Relaxed structures: Pnnm NiSb2(010) on P63/mmc Ru(10-11)

4 cells of NiSb2(010) on 6 of Ru(10-11), with [10-1] along [01-1-1]; the film is strained by +1.6% and −2.5% in the plane and +0.5% along its normal. The learned potential PET-MAD placed the film on the substrate, for up to three pairs of terminations. DFT then relaxed up to 6 Å on each side of the interface, with the rest of the substrate held and the rest of the film rigid, and the same atoms of each slab alone.

The interface (16 Ni, 72 Ru and 32 Sb atoms), relaxed in r2SCAN+rVV10:
120
Lattice="-4.0487 4.8653 0 -8.0975 -9.7305 0 0 0 38.4" pbc="T T F"
Ru -10.798 -5.038 7.471
Ru -8.099 -5.038 7.471
Ru -5.4 -5.038 7.471
Ru -6.749 -0.173 7.471
Ru -4.05 -0.173 7.471
Ru -1.351 -0.173 7.471
Ru -9.447 -7.259 7.755
Ru -6.748 -7.259 7.755
Ru -8.098 -2.393 7.755
Ru -5.398 -2.393 7.755
Ru -2.699 -2.393 7.755
Ru -4.049 2.472 7.755
Ru -8.1 -8.813 9.427
Ru -9.449 -3.947 9.427
Ru -6.75 -3.947 9.427
Ru -4.051 -3.947 9.427
Ru -5.4 0.918 9.427
Ru -2.701 0.918 9.427
Ru -10.797 -6.187 9.731
Ru -8.098 -6.187 9.731
Ru -5.399 -6.187 9.731
Ru -6.748 -1.321 9.731
Ru -4.049 -1.321 9.731
Ru -1.35 -1.321 9.731
Ru -9.448 -7.674 11.48
Ru -6.749 -7.674 11.48
Ru -8.098 -2.809 11.48
Ru -5.399 -2.809 11.48
Ru -2.7 -2.809 11.48
Ru -4.049 2.057 11.48
Ru -9.448 -5.054 11.817
Ru -6.748 -5.054 11.817
Ru -8.098 -0.189 11.817
Ru -5.399 -0.188 11.817
Ru -2.7 -0.189 11.817
Ru -4.049 4.677 11.817
Ru -8.097 -6.542 13.516
Ru -9.456 -1.691 13.511
Ru -6.747 -1.685 13.517
Ru -4.048 -1.683 13.509
Ru -5.395 3.177 13.52
Ru -2.706 3.183 13.509
Ru -10.803 -3.933 13.849
Ru -8.101 -3.927 13.844
Ru -5.394 -3.929 13.838
Ru -6.749 0.931 13.848
Ru -4.045 0.928 13.852
Ru -1.351 0.926 13.854
Ru -9.457 -5.403 15.53
Ru -8.101 -0.555 15.547
Ru -6.749 -5.372 15.559
Ru -2.703 -0.55 15.59
Ru -5.399 -0.528 15.591
Ru -4.037 4.345 15.606
Ru -8.105 -7.656 15.938
Ru -9.462 -2.782 15.925
Ru -6.745 -2.776 15.928
Ru -4.076 -2.795 15.889
Ru -5.381 2.085 15.924
Ru -2.672 2.051 15.895
Ru -8.117 -4.316 17.538
Ru -6.771 0.555 17.497
Ru -10.782 -4.3 17.624
Ru -5.37 -4.347 17.587
Ru -1.356 0.533 17.632
Ru -4.05 0.56 17.608
Ru -9.496 -6.478 17.847
Ru -3.968 3.121 17.847
Ru -6.681 -6.495 17.858
Ru -8.149 -1.668 17.916
Ru -5.365 -1.731 17.946
Ru -2.733 -1.712 17.867
Sb -8.037 -7.737 19.606
Sb -6.809 -3.388 19.628
Sb -5.693 0.189 19.784
Sb -1.148 -1 19.915
Ni -5.714 -5.76 20.197
Ni -11.007 -4.794 20.618
Ni -3.931 1.714 20.636
Ni -4.925 -2.075 20.678
Sb -9.165 -3.137 21.343
Sb -4.01 -4.312 21.411
Sb -10.003 -6.834 21.483
Sb -3.222 -0.525 21.679
Sb -7.037 -5.541 22.636
Sb -8.044 -9.257 22.907
Sb -6.112 -1.909 22.88
Sb -5.099 1.833 22.891
Ni -8.917 -7.014 23.717
Ni -8.001 -3.365 23.68
Ni -6.983 0.315 23.734
Ni -1.944 -0.861 23.804
Sb -8.937 -1.136 24.533
Sb -9.845 -4.816 24.611
Sb -3.856 -2.359 24.622
Sb -2.819 1.364 24.617
Sb -7.863 -7.225 25.991
Sb -6.851 -3.576 25.991
Sb -5.838 0.073 25.991
Sb -4.826 3.722 25.991
Ni -5.938 -5.777 26.865
Ni -10.999 -4.561 26.865
Ni -4.926 -2.128 26.865
Ni -3.914 1.521 26.865
Sb -10.101 -6.759 27.718
Sb -4.027 -4.326 27.718
Sb -9.088 -3.11 27.718
Sb -3.015 -0.677 27.718
Sb -7.891 -9.232 29.313
Sb -6.878 -5.583 29.313
Sb -5.866 -1.934 29.313
Sb -4.854 1.715 29.313
Ni -8.927 -6.996 29.842
Ni -7.915 -3.347 29.842
Ni -1.842 -0.915 29.842
Ni -6.903 0.302 29.842
Sb -9.588 -4.857 30.968
Sb -3.515 -2.425 30.968
Sb -8.575 -1.208 30.968
Sb -2.502 1.224 30.968

The strained slab of Pnnm NiSb2(010) alone (16 Ni and 32 Sb atoms), relaxed in r2SCAN+rVV10:
48
Lattice="-4.0487 4.8653 0 -8.0975 -9.7305 0 0 0 25.6" pbc="T T F"
Sb -7.589 -7.292 7.132
Sb -6.576 -3.643 7.13
Sb -5.565 0.006 7.132
Sb -4.552 3.655 7.131
Ni -5.885 -5.789 8.24
Ni -10.946 -4.573 8.24
Ni -4.873 -2.139 8.24
Ni -3.861 1.509 8.24
Sb -9.919 -6.803 8.8
Sb -3.846 -4.37 8.8
Sb -8.906 -3.154 8.8
Sb -2.833 -0.722 8.8
Sb -8.12 -9.2 10.356
Sb -7.109 -5.551 10.356
Sb -6.096 -1.902 10.356
Sb -5.084 1.747 10.356
Ni -8.999 -6.999 11.241
Ni -7.987 -3.35 11.241
Ni -1.914 -0.917 11.241
Ni -6.975 0.299 11.241
Sb -9.917 -4.788 12.107
Sb -3.844 -2.355 12.107
Sb -8.905 -1.139 12.107
Sb -2.832 1.293 12.107
Sb -7.885 -7.227 13.493
Sb -6.873 -3.578 13.493
Sb -5.86 0.071 13.493
Sb -4.848 3.72 13.493
Ni -5.96 -5.779 14.367
Ni -11.021 -4.563 14.367
Ni -4.948 -2.13 14.367
Ni -3.936 1.519 14.367
Sb -10.123 -6.761 15.22
Sb -4.049 -4.328 15.22
Sb -9.11 -3.112 15.22
Sb -3.037 -0.679 15.22
Sb -7.913 -9.234 16.815
Sb -6.901 -5.585 16.815
Sb -5.888 -1.936 16.815
Sb -4.876 1.713 16.815
Ni -8.949 -6.998 17.344
Ni -7.937 -3.349 17.344
Ni -1.864 -0.917 17.344
Ni -6.925 0.3 17.344
Sb -9.61 -4.859 18.47
Sb -3.537 -2.427 18.47
Sb -8.597 -1.21 18.47
Sb -2.524 1.222 18.47
